Relaxed structures: Ti6C5O

One point defect at a time was put into Ti6C5O: C vacancy (site 3 of 3); Ti vacancy (site 1 of 2); Ti vacancy (site 2 of 2). The perfect cell has 36 atoms. Its lattice was held, and the atoms relaxed.

A neutral C vacancy (site 3 of 3) in Ti6C5O (C2/m), 36-atom cell, relaxed in r2SCAN:
35
Lattice="-0.8754 -4.5796 -4.9819 -0.8754 4.5796 -4.9819 7.0613 0 -4.9822" pbc="T T T"
C 4.429 1.531 -12.448
Ti 5.251 -0.006 -11.182
Ti 5.334 3.024 -11.205
Ti 5.236 -3.032 -11.133
Ti 0.035 -0.067 -11.136
C 0.886 -1.522 -9.954
C 3.54 0.006 -9.964
C 3.54 3.05 -9.964
Ti 4.411 -1.551 -8.714
Ti 1.829 -0.006 -8.746
Ti 4.41 1.575 -8.734
Ti 1.746 3.024 -8.723
Ti 4.452 4.571 -8.73
C 2.642 -1.542 -7.473
O 0.01 -0.019 -7.473
O 5.315 0.008 -7.473
C 2.652 1.531 -7.48
C 5.314 3.037 -7.474
Ti 3.546 -3.004 -6.212
Ti 0.945 -1.482 -6.176
Ti 3.504 -0.008 -6.216
Ti 0.901 1.551 -6.205
Ti 3.545 3.029 -6.232
C 1.763 -3.053 -4.999
C -0.867 -1.522 -4.992
C 1.757 -0.006 -4.979
C -0.868 1.527 -4.965
C 4.416 1.523 -4.982
C -0.862 4.574 -4.985
Ti -0.007 -3.028 -3.759
Ti -0.016 -0.067 -3.81
Ti 2.72 1.548 -3.813
Ti -0.05 3.098 -3.788
C 0.885 -1.509 -2.491
O 3.516 0.008 -2.491

A neutral C vacancy (site 3 of 3) in Ti6C5O (C2/m), 36-atom cell, relaxed in PBEsol:
35
Lattice="-0.8693 -4.5448 -4.9447 -0.8693 4.5448 -4.9447 7.005 0 -4.9438" pbc="T T T"
C 4.391 1.519 -12.354
Ti 5.195 -3.012 -11.055
Ti 0.036 -0.064 -11.059
Ti 5.218 -0.007 -11.104
Ti 5.285 3.009 -11.122
C 0.878 -1.511 -9.879
C 3.511 0.005 -9.889
C 3.511 3.029 -9.889
Ti 1.804 -0.007 -8.674
Ti 4.377 1.555 -8.666
Ti 1.737 3.009 -8.656
Ti 4.409 4.537 -8.661
Ti 4.377 -1.535 -8.649
C 2.621 -1.53 -7.416
O 0.008 -0.016 -7.417
O 5.271 0.007 -7.417
C 2.63 1.519 -7.423
C 5.271 3.015 -7.417
Ti 3.514 -2.99 -6.167
Ti 3.482 -0.008 -6.172
Ti 0.89 1.534 -6.16
Ti 3.514 3.01 -6.183
Ti 0.933 -1.47 -6.132
C 1.749 -3.03 -4.961
C -0.861 -1.511 -4.955
C 1.743 -0.005 -4.941
C -0.862 1.515 -4.928
C 4.38 1.511 -4.944
C -0.857 4.54 -4.948
Ti -0.019 -0.064 -3.775
Ti 2.696 1.532 -3.778
Ti -0.046 3.075 -3.758
Ti -0.004 -3.01 -3.729
C 0.878 -1.498 -2.472
O 3.49 0.007 -2.472

A neutral Ti vacancy (site 1 of 2) in Ti6C5O (C2/m), 36-atom cell, relaxed in r2SCAN:
35
Lattice="-0.8754 -4.5796 -4.9819 -0.8754 4.5796 -4.9819 7.0613 0 -4.9822" pbc="T T T"
C 5.306 0 -14.929
Ti 3.598 0 -13.695
O 1.801 0 -12.46
Ti 5.325 -2.972 -11.185
Ti 2.717 -1.532 -11.228
Ti -0.034 0 -11.159
Ti 2.717 1.532 -11.228
Ti 5.325 2.972 -11.185
C 0.889 -1.529 -9.955
C 0.889 1.529 -9.955
C 3.477 0 -9.943
Ti 4.421 -1.51 -8.79
Ti 4.421 1.51 -8.79
Ti 1.755 -3.01 -8.729
Ti -0.904 -1.524 -8.667
Ti 1.802 0 -8.748
Ti -0.904 1.524 -8.667
Ti 1.755 3.01 -8.729
C 0.007 -3.041 -7.451
C 5.269 -2.993 -7.518
C 2.648 -1.529 -7.474
O 0.104 0 -7.515
O 5.295 0 -7.513
C 2.648 1.529 -7.474
C 0.007 3.041 -7.451
C 5.269 2.993 -7.518
Ti 0.872 -1.543 -6.194
Ti 3.501 0 -6.211
Ti 0.872 1.543 -6.194
C 4.42 -1.541 -5.002
C 1.764 0 -4.978
C 4.42 1.541 -5.002
C -0.832 -1.582 -4.945
C -0.832 1.582 -4.945
Ti -0.007 0 -3.789

A neutral Ti vacancy (site 1 of 2) in Ti6C5O (C2/m), 36-atom cell, relaxed in PBEsol:
35
Lattice="-0.8693 -4.5448 -4.9447 -0.8693 4.5448 -4.9447 7.005 0 -4.9438" pbc="T T T"
C 5.263 0 -14.819
Ti 3.556 0 -13.59
O 1.778 0 -12.365
Ti 5.277 -2.964 -11.103
Ti 2.682 -1.519 -11.14
Ti -0.026 0 -11.085
Ti 2.682 1.519 -11.14
Ti 5.277 2.964 -11.103
C 0.881 -1.516 -9.882
C 3.464 0 -9.876
C 0.881 1.516 -9.882
Ti 1.744 -2.997 -8.662
Ti 4.387 -1.498 -8.717
Ti 1.783 0 -8.678
Ti 4.387 1.498 -8.717
Ti 1.744 2.997 -8.662
Ti -0.89 -1.508 -8.607
Ti -0.89 1.508 -8.607
C 5.232 -2.981 -7.452
O 0.092 0 -7.459
C 5.232 2.981 -7.452
C 0.006 -3.02 -7.399
C 2.628 -1.517 -7.417
O 5.255 0 -7.446
C 2.628 1.517 -7.417
C 0.006 3.02 -7.399
Ti 0.864 -1.526 -6.151
Ti 3.48 0 -6.166
Ti 0.864 1.526 -6.151
C 4.384 -1.526 -4.959
C 4.384 1.526 -4.959
C -0.834 -1.559 -4.917
C 1.749 0 -4.941
C -0.834 1.559 -4.917
Ti -0.008 0 -3.751

A neutral Ti vacancy (site 2 of 2) in Ti6C5O (C2/m), 36-atom cell, relaxed in r2SCAN:
35
Lattice="-0.8754 -4.5796 -4.9819 -0.8754 4.5796 -4.9819 7.0613 0 -4.9822" pbc="T T T"
O 1.78 0.008 -12.444
Ti 5.336 3 -11.268
Ti 5.353 -3.001 -11.161
Ti 5.285 0.04 -11.237
Ti -0.044 0.027 -11.125
C 3.551 -3.048 -9.971
C 6.149 -1.476 -10.011
C 3.54 -0.001 -9.967
C 0.96 1.518 -9.975
C 6.154 4.532 -9.999
C 0.893 -1.526 -9.948
Ti 4.503 -4.568 -8.783
Ti 1.756 -3.026 -8.712
Ti 4.448 -1.557 -8.743
Ti 1.783 0.01 -8.74
Ti 4.404 1.566 -8.748
Ti 1.711 2.992 -8.726
C 2.65 -1.53 -7.468
O 5.306 -0.026 -7.506
C 2.65 1.528 -7.473
C 5.303 3.06 -7.494
C 5.235 -3.052 -7.439
C 0.011 -3.044 -7.45
O 0.067 -0.086 -7.399
C 0.053 3.097 -7.424
Ti 0.87 1.555 -6.25
Ti 3.547 -3.031 -6.225
Ti 0.889 -1.572 -6.174
Ti 3.496 -0.011 -6.191
Ti 3.545 3.04 -6.221
C 4.411 -1.521 -4.976
C 1.765 -0.015 -4.967
C -0.874 1.532 -4.999
Ti 0.027 -0.039 -3.758
Ti -0.01 3.069 -3.746

A neutral Ti vacancy (site 2 of 2) in Ti6C5O (C2/m), 36-atom cell, relaxed in PBEsol:
35
Lattice="-0.8693 -4.5448 -4.9447 -0.8693 4.5448 -4.9447 7.005 0 -4.9438" pbc="T T T"
O 1.764 0.005 -12.353
Ti 5.25 0.035 -11.152
Ti 5.287 2.987 -11.175
Ti 5.3 -2.99 -11.084
Ti -0.034 0.024 -11.054
C 3.519 -3.025 -9.895
C 0.883 -1.515 -9.878
C 6.105 -1.475 -9.925
C 3.512 0 -9.892
C 0.941 1.506 -9.898
C 6.111 4.508 -9.914
Ti 4.451 -4.537 -8.707
Ti -0.876 -1.496 -8.661
Ti 4.408 -1.538 -8.675
Ti 1.762 0.006 -8.667
Ti 4.372 1.545 -8.676
Ti 1.707 2.982 -8.659
Ti 1.744 -3.009 -8.65
C 0.009 -3.022 -7.399
C 5.204 -3.027 -7.387
C 2.629 -1.519 -7.413
O 0.06 -0.076 -7.352
O 5.261 -0.018 -7.442
C 2.628 1.516 -7.417
C 5.26 3.036 -7.433
C 0.043 3.063 -7.379
Ti 3.516 -3.013 -6.176
Ti 3.476 -0.008 -6.152
Ti 0.864 1.535 -6.201
Ti 3.514 3.02 -6.174
Ti 0.881 -1.555 -6.131
C -0.867 1.52 -4.958
C 4.377 -1.511 -4.939
C 1.75 -0.012 -4.933
Ti 0.021 -0.031 -3.726
